Relaxed crystal structures

Mg2SnGeP4 (I-4), relaxed in r2SCAN:
{"group": "I-4", "cell": {"a": 5.827, "c": 11.085}, "sites": [["Mg", "2a", 0, 0, 0], ["Mg", "2c", 0, 0.5, 0.25], ["Sn", "2b", 0, 0, 0.5], ["Ge", "2d", 0, 0.5, 0.75], ["P", "8g", 0.2329, 0.2652, 0.6309]]}

Ge3P4 (P-43m), relaxed in r2SCAN:
{"group": "P-43m", "cell": {"a": 5.226}, "sites": [["Ge", "3c", 0, 0.5, 0.5], ["P", "4e", 0.2228, 0.2228, 0.2228]]}

MgSnP2 (P-4m2), relaxed in r2SCAN:
{"group": "P-4m2", "cell": {"a": 4.084, "c": 5.973}, "sites": [["Mg", "1a", 0, 0, 0], ["Sn", "1c", 0.5, 0.5, 0.5], ["P", "2g", 0, 0.5, 0.2485]]}

MgGe3P2 (I-4m2), relaxed in r2SCAN:
{"group": "I-4m2", "cell": {"a": 3.935, "c": 17.363}, "sites": [["Mg", "2a", 0, 0, 0], ["P", "4f", 0, 0.5, 0.0897], ["Ge", "4e", 0, 0, 0.3324], ["Ge", "2d", 0, 0.5, 0.75]]}

Ge3P4 (I-42m), relaxed in r2SCAN:
{"group": "I-42m", "cell": {"a": 5.243, "c": 10.498}, "sites": [["Ge", "2b", 0, 0, 0.5], ["Ge", "4d", 0, 0.5, 0.25], ["P", "8i", 0.2267, 0.2267, 0.1127]]}

Sn3P4 (P-43m), relaxed in r2SCAN:
{"group": "P-43m", "cell": {"a": 5.621}, "sites": [["Sn", "3c", 0, 0.5, 0.5], ["P", "4e", 0.2198, 0.2198, 0.2198]]}

GeP2 (Pa-3), relaxed in r2SCAN:
{"group": "Pa-3", "cell": {"a": 5.967}, "sites": [["Ge", "4a", 0, 0, 0], ["P", "8c", 0.3974, 0.3974, 0.3974]]}

MgGeP2 (P-4m2), relaxed in r2SCAN:
{"group": "P-4m2", "cell": {"a": 3.85, "c": 5.927}, "sites": [["Mg", "1a", 0, 0, 0], ["Ge", "1c", 0.5, 0.5, 0.5], ["P", "2g", 0, 0.5, 0.2693]]}
